Relaxed point defects in KNbO2 (P-62m)

Each is one defect in a periodic cell, named by the atoms that it adds and removes. Nearby atoms may have rearranged, and its site needn't be the most stable one. Unless it was free, the lattice is the bulk crystal's, which may come from another functional.

One K vacancy (K23Nb24O48, charge -1), loosely relaxed in r2SCAN:
95
Lattice="10.7386 0 0 5.3693 9.2999 0 0 0 12.6224" pbc="T T T"
O 0.002 -0.001 1.651
O 2.687 4.648 1.657
O 8.056 4.648 1.658
O 10.74 9.297 1.655
O 2.694 1.553 2.041
O 8.046 1.553 2.042
O 10.741 3.108 2.042
O 5.369 6.189 2.043
O 8.065 7.746 2.042
O 13.417 7.744 2.041
O 5.373 3.099 2.054
O 10.738 6.198 2.054
Nb 4.593 1.346 3.149
Nb 9.965 1.344 3.146
Nb 1.919 3.304 3.145
Nb 7.276 6.002 3.143
Nb 12.647 5.999 3.15
Nb 4.606 7.961 3.146
Nb 6.91 9.294 3.148
Nb 12.285 9.292 3.144
Nb 7.289 3.305 3.15
Nb 4.23 4.642 3.15
Nb 9.6 4.642 3.15
Nb 9.974 7.957 3.15
O 0.916 1.582 4.342
O 14.278 9.298 4.334
O 6.291 1.566 4.39
O 3.579 3.077 4.414
O 8.954 3.093 4.41
O 11.605 4.636 4.385
O 6.237 4.659 4.384
O 3.59 6.212 4.387
O 8.956 6.227 4.39
O 6.277 7.729 4.369
O 11.654 7.74 4.415
O 8.931 9.297 4.383
K 5.369 0.007 6.308
K 2.571 1.477 6.308
K 8.166 1.478 6.307
K 10.746 2.971 6.308
K 5.375 3.099 6.308
K 8.047 4.659 6.308
K 13.415 4.653 6.308
K 10.739 6.194 6.309
K 5.37 6.314 6.307
K 7.956 7.808 6.307
K 13.545 7.815 6.308
O 6.291 1.567 8.226
O 3.579 3.077 8.201
O 8.954 3.091 8.205
O 11.604 4.636 8.231
O 6.235 4.659 8.23
O 3.59 6.213 8.226
O 8.955 6.226 8.225
O 6.278 7.729 8.246
O 11.654 7.74 8.202
O 8.931 9.297 8.233
O 0.917 1.582 8.274
O 14.278 9.298 8.279
Nb 4.593 1.348 9.466
Nb 9.965 1.342 9.469
Nb 1.919 3.305 9.471
Nb 7.29 3.308 9.465
Nb 4.228 4.642 9.464
Nb 9.596 4.641 9.465
Nb 7.276 6 9.473
Nb 12.648 5.998 9.465
Nb 4.607 7.961 9.467
Nb 9.973 7.956 9.464
Nb 6.909 9.292 9.469
Nb 12.287 9.293 9.47
O 2.694 1.553 10.574
O 8.046 1.554 10.573
O 5.373 3.1 10.56
O 10.741 3.109 10.573
O 5.368 6.189 10.572
O 10.738 6.196 10.56
O 8.064 7.745 10.573
O 13.418 7.743 10.573
O 2.687 4.649 10.96
O 8.055 4.648 10.961
O 5.371 9.298 10.965
O 10.74 9.297 10.957
K 3.446 -0.001 12.618
K 8.81 -0.001 12.619
K 0.966 1.669 12.618
K 6.328 1.666 12.618
K 3.652 2.987 12.618
K 9.016 2.984 12.619
K 6.131 4.644 12.619
K 11.501 4.654 12.618
K 3.648 6.315 12.619
K 9.021 6.312 12.618
K 6.334 7.63 12.619
K 11.696 7.631 12.618

One Nb vacancy (K24Nb23O48, charge +1, atomic moments summing to 1.8 μB), loosely relaxed in r2SCAN:
95
Lattice="10.7386 0 0 5.3693 9.2999 0 0 0 12.6224" pbc="T T T"
K 6.31 1.676 0.006
K 11.681 7.63 0.009
K 3.427 0.002 0.069
K 0.957 1.608 0.063
K 6.331 7.697 0.063
O 5.352 0.004 1.677
O 7.994 4.669 1.67
O 13.366 4.656 1.676
O 10.558 0.001 1.797
O 2.813 1.738 2.013
O 8.186 7.554 2.026
O 8.103 1.598 2.114
O 10.743 3.103 2.068
O 5.402 3.161 2.072
O 10.767 6.144 2.079
O 5.369 6.203 2.07
O 13.474 7.707 2.116
Nb 1.972 3.194 3.083
Nb 7.289 3.29 3.144
Nb 12.635 6.028 3.14
Nb 7.308 6.113 3.079
Nb 6.915 0.002 3.152
Nb 4.564 1.344 3.171
Nb 9.994 1.37 3.205
Nb 4.231 4.629 3.163
Nb 9.597 4.636 3.154
Nb 4.628 7.939 3.202
Nb 9.943 7.974 3.171
O 11.517 1.693 4.289
O 11.604 4.635 4.299
O 6.233 4.653 4.311
O 6.144 7.613 4.299
O 8.924 0 4.364
O 6.309 1.6 4.362
O 3.588 3.089 4.42
O 8.959 3.063 4.401
O 8.964 6.208 4.38
O 14.328 6.234 4.374
O 11.671 7.708 4.379
O 3.725 0.001 4.463
K 0.041 0.007 6.28
K 5.417 0.009 6.347
K 2.651 1.52 6.26
K 8.056 1.541 6.337
K 5.372 3.088 6.326
K 10.745 3.129 6.346
K 8.031 4.658 6.314
K 13.398 4.656 6.316
K 5.366 6.168 6.344
K 10.733 6.207 6.32
K 8.029 7.77 6.251
K 13.434 7.756 6.335
O 8.933 0 8.233
O 0.904 1.563 8.227
O 6.277 1.573 8.249
O 3.573 3.083 8.196
O 8.952 3.091 8.202
O 6.237 4.644 8.238
O 11.605 4.656 8.238
O 8.949 6.226 8.217
O 14.327 6.219 8.226
O 6.268 7.747 8.2
O 11.641 7.734 8.222
O 8.921 9.298 8.231
Nb 4.579 1.349 9.479
Nb 9.959 1.353 9.477
Nb 1.916 3.3 9.472
Nb 7.286 3.304 9.469
Nb 4.229 4.64 9.463
Nb 9.598 4.648 9.462
Nb 7.275 6.008 9.473
Nb 12.645 6.004 9.472
Nb 4.602 7.954 9.472
Nb 9.96 7.957 9.474
Nb 6.915 9.293 9.476
Nb 12.277 9.293 9.486
O 2.673 1.55 10.578
O 8.045 1.554 10.576
O 5.376 3.104 10.559
O 10.739 3.094 10.569
O 5.368 6.208 10.568
O 10.743 6.198 10.559
O 13.418 7.747 10.576
O 8.047 7.753 10.577
O 8.052 4.644 10.949
O 13.421 4.655 10.95
O 5.37 9.298 10.969
O 10.721 9.297 10.972
K 8.779 0.004 12.572
K 3.666 3.019 12.566
K 9.012 2.997 12.599
K 11.498 4.628 12.574
K 6.126 4.677 12.572
K 3.646 6.312 12.593
K 9.037 6.289 12.561

One Nb vacancy (K24Nb23O48, charge -1), loosely relaxed in r2SCAN:
95
Lattice="10.7386 0 0 5.3693 9.2999 0 0 0 12.6224" pbc="T T T"
K 6.326 1.676 0.041
K 9.028 2.983 0.002
K 11.514 4.625 0.003
K 6.143 4.679 0.003
K 3.658 6.319 0
K 11.693 7.628 0.043
K 3.427 0 0.09
K 0.979 1.602 0.112
K 6.35 7.703 0.116
O 2.7 4.65 1.641
O 8.07 4.652 1.637
O 5.349 0.004 1.654
O 10.581 0.003 1.795
O 2.837 1.726 2.006
O 10.737 3.086 2.044
O 5.364 6.219 2.045
O 8.215 7.568 2.007
O 8.115 1.572 2.087
O 5.405 3.145 2.051
O 10.773 6.157 2.054
O 13.486 7.732 2.079
Nb 4.538 1.338 3.146
Nb 1.943 3.28 3.102
Nb 7.266 3.342 3.144
Nb 4.233 4.648 3.148
Nb 9.6 4.647 3.144
Nb 7.305 6.023 3.102
Nb 12.628 5.969 3.145
Nb 9.917 7.972 3.147
Nb 9.963 1.371 3.196
Nb 4.599 7.938 3.196
Nb 12.285 9.294 3.159
O 11.481 1.675 4.293
O 6.113 7.631 4.299
O 8.921 0 4.41
O 6.273 1.592 4.367
O 3.575 3.098 4.422
O 8.94 3.069 4.405
O 11.598 4.627 4.39
O 6.23 4.671 4.396
O 8.952 6.209 4.404
O 14.311 6.241 4.391
O 11.637 7.716 4.39
O 3.707 0.002 4.467
K 0.041 0.006 6.249
K 2.632 1.528 6.21
K 8.01 7.77 6.207
K 5.408 0.009 6.32
K 8.044 1.547 6.305
K 5.365 3.086 6.293
K 10.734 3.119 6.316
K 8.041 4.655 6.295
K 13.409 4.659 6.295
K 5.358 6.18 6.315
K 10.727 6.21 6.292
K 13.42 7.752 6.307
O 3.55 -0.001 8.225
O 8.934 -0.001 8.231
O 0.907 1.562 8.225
O 6.278 1.574 8.246
O 3.575 3.08 8.197
O 8.954 3.085 8.207
O 6.236 4.644 8.237
O 11.606 4.654 8.238
O 8.95 6.228 8.22
O 14.33 6.223 8.23
O 6.271 7.746 8.2
O 11.641 7.734 8.222
Nb 4.581 1.345 9.476
Nb 9.965 1.348 9.478
Nb 1.92 3.304 9.472
Nb 7.289 3.307 9.469
Nb 4.227 4.64 9.464
Nb 9.596 4.648 9.464
Nb 7.277 6.003 9.474
Nb 12.647 6 9.472
Nb 4.608 7.959 9.474
Nb 9.962 7.962 9.473
Nb 6.913 9.293 9.475
Nb 12.275 9.293 9.483
O 2.676 1.547 10.569
O 8.048 1.55 10.57
O 5.38 3.104 10.557
O 10.745 3.094 10.567
O 5.372 6.207 10.567
O 10.746 6.197 10.556
O 8.05 7.753 10.569
O 13.421 7.752 10.571
O 5.355 -0.001 10.971
O 8.052 4.642 10.951
O 13.423 4.656 10.951
O 5.379 9.299 10.974
K 8.791 0.001 12.598
K 3.679 3.012 12.592
K 9.049 6.289 12.588

One Nb vacancy (K24Nb23O48, charge -3), loosely relaxed in r2SCAN:
95
Lattice="10.7386 0 0 5.3693 9.2999 0 0 0 12.6224" pbc="T T T"
K 6.322 1.676 0.028
K 9.029 2.979 0.001
K 11.514 4.633 0.003
K 6.14 4.671 0.005
K 3.658 6.323 0.003
K 11.689 7.627 0.033
K 3.421 0.001 0.102
K 0.988 1.616 0.11
K 6.353 7.69 0.113
O 5.364 0.002 1.643
O 2.698 4.645 1.64
O 8.066 4.659 1.641
O 10.631 0.008 1.762
O 2.856 1.729 2.004
O 10.749 3.102 2.033
O 5.373 6.204 2.031
O 8.23 7.569 2.006
O 13.434 7.735 2.038
O 8.057 1.565 2.051
O 5.399 3.138 2.054
O 10.766 6.159 2.059
Nb 4.551 1.325 3.145
Nb 1.925 3.268 3.112
Nb 7.275 3.335 3.142
Nb 9.601 4.634 3.148
Nb 4.237 4.659 3.147
Nb 7.282 6.041 3.113
Nb 12.639 5.975 3.14
Nb 9.928 7.978 3.146
Nb 9.93 1.325 3.182
Nb 15.304 7.986 3.178
Nb 12.315 9.294 3.159
O 11.494 1.69 4.297
O 6.123 7.626 4.301
O 6.277 1.593 4.372
O 3.58 3.096 4.416
O 8.93 3.077 4.421
O 11.602 4.634 4.393
O 6.23 4.668 4.399
O 8.951 6.21 4.404
O 14.301 6.226 4.407
O 11.643 7.712 4.393
O 3.735 0 4.484
O 8.883 0.001 4.494
K 0.042 0.009 6.215
K 2.632 1.526 6.198
K 8.004 7.773 6.197
K 5.422 0.005 6.334
K 8.038 1.561 6.324
K 5.362 3.085 6.289
K 10.73 3.113 6.309
K 8.039 4.66 6.317
K 13.409 4.652 6.3
K 5.357 6.193 6.307
K 10.726 6.208 6.29
K 13.416 7.737 6.323
O 3.549 0.001 8.212
O 0.915 1.569 8.203
O 6.276 1.58 8.248
O 3.578 3.074 8.188
O 8.97 3.067 8.211
O 6.215 4.646 8.217
O 11.607 4.653 8.227
O 3.595 6.222 8.229
O 8.962 6.251 8.21
O 6.274 7.743 8.187
O 11.644 7.721 8.221
O 14.298 9.298 8.205
Nb 4.581 1.339 9.476
Nb 9.968 1.346 9.469
Nb 1.918 3.302 9.471
Nb 7.292 3.323 9.477
Nb 4.236 4.638 9.467
Nb 9.586 4.652 9.473
Nb 7.277 5.999 9.476
Nb 12.649 5.994 9.472
Nb 4.612 7.969 9.473
Nb 9.958 7.959 9.475
Nb 6.91 9.294 9.473
Nb 12.279 9.293 9.484
O 8.038 1.539 10.574
O 2.686 1.551 10.578
O 5.369 3.092 10.566
O 10.758 3.105 10.573
O 5.367 6.203 10.576
O 10.759 6.198 10.566
O 13.414 7.748 10.578
O 8.052 7.76 10.581
O 0.014 0.002 10.991
O 8.049 4.648 10.972
O 2.687 4.653 10.962
O 10.719 9.298 10.98
K 8.799 0.001 12.595
K 3.681 3.011 12.595
K 9.051 6.291 12.589

One Nb vacancy (K24Nb23O48, charge -2, atomic moments summing to 0.9 μB), loosely relaxed in r2SCAN:
95
Lattice="10.7386 0 0 5.3693 9.2999 0 0 0 12.6224" pbc="T T T"
K 9.031 2.974 0.022
K 11.515 4.632 0.014
K 6.145 4.672 0.014
K 3.661 6.326 0.021
K 3.416 0 0.108
K 0.987 1.614 0.114
K 6.321 1.673 0.053
K 11.689 7.63 0.053
K 6.356 7.692 0.118
O 5.344 0.002 1.648
O 8.069 4.648 1.632
O 2.699 4.652 1.638
O 10.649 0.004 1.758
O 2.838 1.735 2.002
O 10.751 3.101 2.032
O 5.38 6.204 2.032
O 8.212 7.56 2.004
O 8.073 1.561 2.075
O 5.402 3.146 2.051
O 10.768 6.157 2.053
O 13.448 7.743 2.067
Nb 4.535 1.339 3.15
Nb 1.929 3.278 3.111
Nb 7.271 3.335 3.143
Nb 9.598 4.636 3.144
Nb 4.232 4.66 3.147
Nb 7.29 6.021 3.111
Nb 12.633 5.979 3.143
Nb 9.964 1.321 3.179
Nb 9.913 7.971 3.151
Nb 15.339 7.987 3.179
Nb 12.281 9.295 3.165
O 11.515 1.687 4.307
O 6.147 7.621 4.314
O 6.269 1.595 4.378
O 3.576 3.105 4.424
O 8.935 3.072 4.409
O 11.598 4.637 4.396
O 6.228 4.663 4.402
O 8.951 6.203 4.407
O 14.307 6.236 4.396
O 11.632 7.715 4.4
O 3.716 0.002 4.477
O 8.876 -0.001 4.458
K 0.043 0.007 6.2
K 2.631 1.526 6.194
K 8.008 7.773 6.191
K 5.418 0.009 6.315
K 8.043 1.554 6.3
K 5.361 3.087 6.283
K 10.733 3.112 6.295
K 8.039 4.656 6.285
K 13.407 4.658 6.286
K 5.357 6.187 6.295
K 10.724 6.21 6.283
K 13.42 7.744 6.302
O 8.929 0 8.229
O 0.909 1.567 8.22
O 6.277 1.575 8.248
O 3.576 3.079 8.198
O 8.956 3.087 8.21
O 6.237 4.643 8.237
O 11.605 4.655 8.237
O 3.592 6.22 8.233
O 8.951 6.229 8.222
O 6.273 7.741 8.197
O 11.641 7.732 8.225
O 8.922 9.299 8.223
Nb 4.581 1.342 9.476
Nb 9.967 1.345 9.475
Nb 1.919 3.304 9.471
Nb 7.29 3.306 9.47
Nb 4.225 4.639 9.465
Nb 9.597 4.648 9.464
Nb 7.275 6.005 9.472
Nb 12.648 5.999 9.474
Nb 4.609 7.963 9.472
Nb 9.963 7.965 9.473
Nb 6.909 9.294 9.47
Nb 12.275 9.293 9.486
O 2.681 1.55 10.567
O 8.043 1.55 10.573
O 5.381 3.102 10.556
O 10.746 3.102 10.567
O 5.373 6.2 10.567
O 10.745 6.197 10.556
O 8.054 7.75 10.567
O 13.417 7.75 10.573
O 8.053 4.641 10.95
O 0.011 -0.001 10.973
O 5.351 0 10.974
O 13.423 4.657 10.953
K 8.799 0.001 12.62
K 3.682 3.016 12.604
K 9.05 6.285 12.601

One O vacancy (K24Nb24O47, charge -2), loosely relaxed in r2SCAN:
95
Lattice="10.7386 0 0 5.3693 9.2999 0 0 0 12.6224" pbc="T T T"
K 3.66 2.977 0.027
K 9.008 2.98 0.016
K 11.5 4.638 0.009
K 6.133 4.658 0.007
K 9.027 6.317 0.029
K 14.378 6.315 0.018
K 6.317 7.625 0.001
K 8.791 9.297 0.006
K 14.172 9.298 0.02
K 6.314 1.653 0.059
K 11.679 7.643 0.058
O 2.684 4.648 1.642
O 8.055 4.645 1.641
O 5.375 9.299 1.636
O 5.281 -0.001 1.671
O 2.63 1.581 1.993
O 10.735 3.09 2.044
O 5.389 3.163 2.041
O 10.75 6.133 2.045
O 5.365 6.203 2.044
O 8.009 7.712 1.994
O 8.048 1.545 2.053
O 13.417 7.751 2.057
Nb 9.96 1.332 3.137
Nb 1.923 3.305 3.138
Nb 7.274 3.291 3.149
Nb 4.228 4.634 3.142
Nb 9.601 4.65 3.139
Nb 7.28 5.995 3.134
Nb 4.603 7.969 3.138
Nb 7.003 9.293 3.111
Nb 4.522 1.314 3.197
Nb 12.634 6.009 3.153
Nb 9.902 7.996 3.196
Nb 12.203 9.293 3.173
O 0.922 1.561 4.377
O 6.318 1.651 4.409
O 3.569 3.102 4.437
O 8.964 3.084 4.418
O 11.604 4.641 4.391
O 6.234 4.653 4.387
O 3.596 6.218 4.401
O 8.943 6.203 4.409
O 6.288 7.74 4.399
O 11.673 7.652 4.425
O 14.308 9.297 4.4
K 0.012 0.005 6.279
K 5.448 0.006 6.285
K 2.697 1.525 6.28
K 8.066 1.547 6.293
K 5.369 3.096 6.29
K 10.752 3.095 6.286
K 8.042 4.648 6.295
K 13.412 4.661 6.304
K 5.375 6.197 6.286
K 10.73 6.198 6.291
K 13.437 7.747 6.294
K 8.075 7.768 6.277
O 0.91 1.566 8.225
O 6.293 1.584 8.243
O 3.59 3.079 8.203
O 8.962 3.087 8.209
O 6.24 4.645 8.239
O 11.605 4.649 8.231
O 3.6 6.219 8.229
O 8.961 6.22 8.226
O 6.276 7.735 8.2
O 11.655 7.718 8.229
O 8.93 9.297 8.224
O 14.297 9.296 8.23
Nb 4.596 1.347 9.472
Nb 9.965 1.344 9.469
Nb 1.922 3.307 9.473
Nb 7.291 3.306 9.477
Nb 4.228 4.636 9.475
Nb 9.603 4.647 9.471
Nb 7.28 5.997 9.472
Nb 12.651 5.992 9.48
Nb 4.604 7.952 9.467
Nb 9.976 7.96 9.474
Nb 6.915 9.291 9.468
Nb 12.284 9.293 9.478
O 2.684 1.541 10.561
O 8.059 1.546 10.574
O 5.381 3.095 10.573
O 10.734 3.095 10.561
O 5.372 6.198 10.562
O 10.737 6.199 10.572
O 8.056 7.747 10.564
O 13.431 7.754 10.573
O 5.37 0 10.966
O 2.691 4.639 10.971
O 8.062 4.654 10.963
O 5.368 9.295 10.958
K 11.686 1.672 12.618

One O vacancy (K24Nb24O47, charge -1, atomic moments summing to 0.9 μB), loosely relaxed in r2SCAN:
95
Lattice="10.7386 0 0 5.3693 9.2999 0 0 0 12.6224" pbc="T T T"
K 6.318 1.655 0.047
K 11.691 1.67 -0.001
K 3.655 2.981 0.021
K 9.01 2.981 0.012
K 11.502 4.64 0.004
K 6.133 4.655 0.004
K 9.025 6.315 0.02
K 14.379 6.315 0.015
K 6.322 7.626 0
K 11.686 7.643 0.047
K 8.797 9.298 0.005
K 14.179 9.297 0.016
O 8.054 4.644 1.648
O 5.382 9.297 1.643
O 5.298 -0.001 1.684
O 13.421 4.65 1.651
O 2.644 1.577 2.013
O 5.387 3.145 2.042
O 10.737 3.092 2.046
O 5.367 6.201 2.046
O 10.752 6.151 2.041
O 8.023 7.717 2.012
O 8.05 1.544 2.057
O 13.42 7.753 2.06
Nb 9.967 1.332 3.138
Nb 1.918 3.306 3.14
Nb 7.28 3.296 3.146
Nb 4.231 4.633 3.142
Nb 9.601 4.648 3.14
Nb 7.278 5.994 3.137
Nb 4.613 7.967 3.139
Nb 6.995 9.291 3.122
Nb 4.522 1.321 3.199
Nb 12.635 6.007 3.15
Nb 9.912 7.985 3.19
Nb 12.227 9.288 3.171
O 0.92 1.564 4.379
O 6.301 1.62 4.398
O 3.573 3.095 4.429
O 8.962 3.084 4.412
O 6.236 4.647 4.384
O 11.605 4.646 4.387
O 3.596 6.22 4.389
O 8.948 6.21 4.402
O 6.288 7.736 4.403
O 11.652 7.687 4.429
O 14.3 9.294 4.389
K 0.004 0.004 6.281
K 5.407 0.01 6.288
K 2.69 1.531 6.292
K 8.061 1.546 6.295
K 5.374 3.098 6.295
K 10.75 3.097 6.29
K 8.046 4.651 6.296
K 13.415 4.661 6.298
K 5.372 6.195 6.29
K 10.733 6.193 6.298
K 13.436 7.747 6.296
K 8.068 7.761 6.29
O 0.909 1.565 8.225
O 6.285 1.569 8.24
O 3.587 3.085 8.206
O 8.96 3.088 8.209
O 6.242 4.645 8.238
O 11.611 4.648 8.239
O 3.596 6.215 8.234
O 8.962 6.219 8.229
O 6.273 7.737 8.202
O 11.646 7.735 8.216
O 8.933 9.296 8.231
O 14.295 9.296 8.236
Nb 4.596 1.347 9.475
Nb 9.963 1.347 9.47
Nb 1.921 3.304 9.47
Nb 7.292 3.305 9.475
Nb 4.232 4.637 9.471
Nb 9.6 4.645 9.471
Nb 7.279 5.997 9.472
Nb 12.648 5.998 9.476
Nb 4.605 7.954 9.468
Nb 9.976 7.956 9.474
Nb 6.913 9.291 9.468
Nb 12.286 9.291 9.479
O 2.684 1.545 10.561
O 8.055 1.547 10.571
O 5.376 3.096 10.568
O 10.74 3.099 10.56
O 5.367 6.196 10.56
O 10.742 6.199 10.568
O 8.056 7.749 10.561
O 13.427 7.748 10.571
O 2.691 4.642 10.959
O 8.06 4.651 10.959
O 5.369 9.296 10.956
O 10.74 9.297 10.965

One interstitial K atom (K25Nb24O48, charge +1), relaxed in r2SCAN:
97
Lattice="10.7386 0 0 5.3693 9.2999 0 0 0 12.6224" pbc="T T T"
K 1.597 0.011 0.032
K 4.015 0.001 0.002
K 8.862 -0.001 0.008
K 6.434 1.605 0.011
K 3.681 2.966 0.012
K 8.968 3.021 0.011
K 6.123 4.369 0.013
K 11.478 4.944 0.016
K 9.031 6.34 0.012
K 14.325 6.272 0.012
K 6.273 6.963 0.001
K 11.799 7.7 0.01
O 13.395 4.622 1.666
O 8.03 4.669 1.667
O 16.057 9.29 1.708
O 5.515 -0.001 1.752
O 2.667 1.525 2.018
O 8.034 7.775 2.017
O 8.059 1.55 2.09
O 5.371 3.06 2.075
O 10.698 3.146 2.101
O 5.323 6.149 2.106
O 10.734 6.239 2.074
O 13.43 7.746 2.091
Nb 4.599 1.343 3.176
Nb 9.944 1.351 3.184
Nb 1.907 3.287 3.167
Nb 7.281 3.318 3.17
Nb 4.212 4.617 3.164
Nb 9.583 4.663 3.165
Nb 7.265 6.015 3.165
Nb 12.637 5.984 3.167
Nb 15.324 7.948 3.188
Nb 9.983 7.962 3.179
Nb 6.893 9.289 3.185
Nb 12.313 9.29 3.232
O 6.283 1.582 4.424
O 11.637 1.574 4.41
O 3.572 3.064 4.424
O 8.947 3.11 4.424
O 11.596 4.639 4.393
O 6.227 4.654 4.392
O 3.582 6.193 4.4
O 8.949 6.24 4.398
O 6.261 7.728 4.437
O 8.905 9.297 4.387
O 14.297 9.296 4.429
O 11.646 7.722 4.451
K 5.349 0.007 6.32
K 10.74 0.006 6.321
K 2.676 1.537 6.322
K 8.058 1.559 6.319
K 5.364 3.108 6.32
K 10.735 3.103 6.32
K 13.405 4.643 6.321
K 8.035 4.671 6.321
K 5.356 6.188 6.322
K 10.722 6.183 6.32
K 13.437 7.732 6.321
K 8.054 7.757 6.321
O 6.286 1.584 8.217
O 11.639 1.573 8.235
O 3.574 3.065 8.218
O 8.947 3.109 8.219
O 11.596 4.64 8.248
O 3.583 6.195 8.246
O 8.948 6.242 8.244
O 6.263 7.731 8.209
O 11.648 7.722 8.191
O 14.301 9.297 8.215
O 6.227 4.655 8.251
O 8.906 9.298 8.258
Nb 12.316 9.291 9.408
Nb 4.601 1.344 9.467
Nb 9.945 1.351 9.462
Nb 1.909 3.288 9.473
Nb 7.282 3.32 9.473
Nb 4.212 4.617 9.48
Nb 9.581 4.666 9.477
Nb 7.266 6.016 9.478
Nb 12.637 5.984 9.476
Nb 9.985 7.962 9.464
Nb 15.327 7.951 9.46
Nb 6.896 9.29 9.465
O 10.694 3.15 10.533
O 5.32 6.147 10.535
O 2.67 1.525 10.628
O 8.06 1.552 10.552
O 5.372 3.061 10.568
O 10.735 6.239 10.571
O 13.43 7.747 10.552
O 8.037 7.776 10.63
O 5.523 0.001 10.888
O 16.068 9.296 10.946
O 13.393 4.62 10.978
O 8.029 4.671 10.976
K 11.676 2.364 12.615

One interstitial Nb atom (K24Nb25O48, charge +1), loosely relaxed in r2SCAN:
97
Lattice="10.7386 0 0 5.3693 9.2999 0 0 0 12.6224" pbc="T T T"
K 9.016 2.953 0.044
K 11.51 4.666 0.048
K 14.37 6.33 0.043
K 6.321 1.682 0.069
K 6.146 4.638 0.056
K 11.689 7.619 0.058
O 10.589 0.134 1.544
O 8.053 4.6 1.692
O 13.434 4.672 1.693
O 10.706 9.295 1.698
O 2.771 1.784 1.754
O 8.143 7.527 1.89
Nb 7.199 9.295 1.967
O 8.065 1.497 2.144
O 5.35 3.065 2.13
O 10.744 3.081 2.092
O 5.362 6.236 2.078
O 10.747 6.183 2.101
O 13.461 7.781 2.133
Nb 1.923 3.314 3.148
Nb 4.417 1.298 3.188
Nb 9.925 1.329 3.176
Nb 7.244 3.285 3.178
Nb 9.594 4.606 3.179
Nb 4.243 4.654 3.181
Nb 7.258 5.943 3.177
Nb 12.646 6.001 3.183
Nb 9.937 7.93 3.196
Nb 4.626 7.983 3.226
Nb 12.238 9.252 3.199
Nb 1.689 0.105 4.211
O 6.222 1.534 4.353
O 8.929 3.038 4.422
O 3.578 3.094 4.435
O 6.222 4.617 4.431
O 11.604 4.664 4.398
O 8.958 6.177 4.399
O 14.347 6.256 4.403
O 11.641 7.714 4.44
O 14.201 9.286 4.411
O 11.45 1.827 4.534
O 6.22 7.527 4.553
O 9.102 9.194 4.734
K 8.038 1.559 6.327
K 5.378 3.065 6.317
K 8.034 4.642 6.334
K 13.407 4.666 6.325
K 10.729 6.215 6.324
K 13.428 7.723 6.346
K 5.484 0.005 6.413
K 10.689 3.203 6.417
K 5.328 6.114 6.405
K 15.969 9.298 6.449
K 2.724 1.63 6.508
K 8.08 7.635 6.492
O 3.62 3.117 8.249
O 11.668 7.72 8.244
O 8.899 0 8.285
O 6.309 1.584 8.265
O 11.626 1.579 8.263
O 8.942 3.077 8.251
O 6.243 4.627 8.27
O 11.613 4.678 8.267
O 8.99 6.196 8.285
O 14.322 6.231 8.275
O 6.25 7.728 8.25
O 8.938 9.293 8.282
Nb 4.625 1.354 9.497
Nb 9.948 1.359 9.504
Nb 1.924 3.325 9.488
Nb 7.286 3.304 9.506
Nb 9.596 4.641 9.511
Nb 4.231 4.651 9.505
Nb 7.28 5.984 9.503
Nb 12.64 6.008 9.504
Nb 4.591 7.951 9.506
Nb 10.003 7.953 9.5
Nb 6.912 9.293 9.491
Nb 12.311 9.293 9.482
O 2.702 1.557 10.557
O 8.055 1.554 10.594
O 5.389 3.098 10.586
O 10.728 3.128 10.564
O 5.353 6.178 10.582
O 10.747 6.205 10.598
O 8.066 7.747 10.574
O 13.428 7.744 10.593
O 5.476 0.002 10.962
O 10.722 0.007 10.98
O 8.045 4.617 10.993
O 13.408 4.682 10.98
K 3.609 0.007 12.407
K 11.687 1.804 12.429
K 3.714 3.093 12.546
K 6.283 7.535 12.458
K 9.05 6.238 12.585
K 14.091 9.294 12.565

One interstitial Nb atom (K24Nb25O48, charge +3), loosely relaxed in r2SCAN:
97
Lattice="10.7386 0 0 5.3693 9.2999 0 0 0 12.6224" pbc="T T T"
K 6.331 1.687 0.02
K 9.003 2.981 0.021
K 6.138 4.632 0.036
K 11.508 4.665 0.038
K 14.373 6.319 0.027
K 11.701 7.611 0.017
O 10.51 0.012 1.567
O 8.063 4.64 1.706
O 2.699 4.654 1.71
O 10.771 9.294 1.685
O 2.769 1.713 1.879
O 8.14 7.583 1.892
Nb 7.118 9.296 1.944
O 5.387 3.082 2.097
O 10.748 3.058 2.1
O 5.369 6.24 2.096
O 10.754 6.206 2.093
O 13.504 7.763 2.147
O 8.128 1.537 2.155
Nb 4.587 1.345 3.154
Nb 9.971 1.369 3.178
Nb 7.275 3.318 3.182
Nb 12.656 3.329 3.172
Nb 4.245 4.638 3.187
Nb 9.608 4.645 3.184
Nb 7.276 5.966 3.176
Nb 12.643 5.988 3.18
Nb 4.614 7.93 3.183
Nb 9.975 7.948 3.161
Nb 12.295 9.287 3.186
Nb 1.667 0.013 4.243
O 6.277 1.561 4.374
O 8.971 3.043 4.401
O 3.597 3.075 4.416
O 6.234 4.635 4.417
O 11.608 4.663 4.409
O 8.972 6.22 4.394
O 3.614 6.259 4.381
O 11.648 7.737 4.402
O 14.249 9.294 4.356
O 11.416 1.716 4.623
O 6.063 7.593 4.626
O 9.055 9.28 4.585
K 8.051 1.552 6.34
K 5.383 3.072 6.34
K 8.04 4.641 6.346
K 13.409 4.668 6.344
K 10.741 6.214 6.341
K 13.432 7.736 6.343
K 5.428 0.005 6.389
K 10.694 3.203 6.445
K 5.315 6.092 6.445
K 10.576 0.004 6.516
K 2.709 1.636 6.52
K 8.088 7.65 6.515
O 3.614 3.115 8.247
O 11.662 7.724 8.225
O 6.299 1.573 8.258
O 11.626 1.579 8.282
O 8.937 3.07 8.252
O 6.241 4.618 8.281
O 11.612 4.669 8.284
O 8.984 6.19 8.285
O 14.312 6.228 8.29
O 6.25 7.721 8.251
O 8.932 9.295 8.28
O 14.255 9.295 8.308
Nb 4.609 1.363 9.495
Nb 9.939 1.365 9.515
Nb 1.926 3.311 9.494
Nb 7.284 3.291 9.503
Nb 4.23 4.636 9.51
Nb 9.596 4.631 9.509
Nb 7.267 5.997 9.503
Nb 12.626 6.021 9.511
Nb 4.589 7.942 9.509
Nb 9.997 7.945 9.491
Nb 6.909 9.287 9.498
Nb 12.304 9.286 9.469
O 2.689 1.554 10.568
O 8.045 1.556 10.588
O 5.376 3.095 10.59
O 10.722 3.129 10.574
O 5.349 6.168 10.576
O 10.742 6.2 10.592
O 8.064 7.744 10.569
O 13.423 7.738 10.587
O 5.462 0.003 10.948
O 10.715 0 10.982
O 8.031 4.633 10.983
O 13.398 4.684 10.981
K 3.61 -0.001 12.409
K 11.659 1.787 12.419
K 6.285 7.513 12.424
K 8.702 0 12.532
K 3.674 3.05 12.561
K 9.045 6.255 12.567
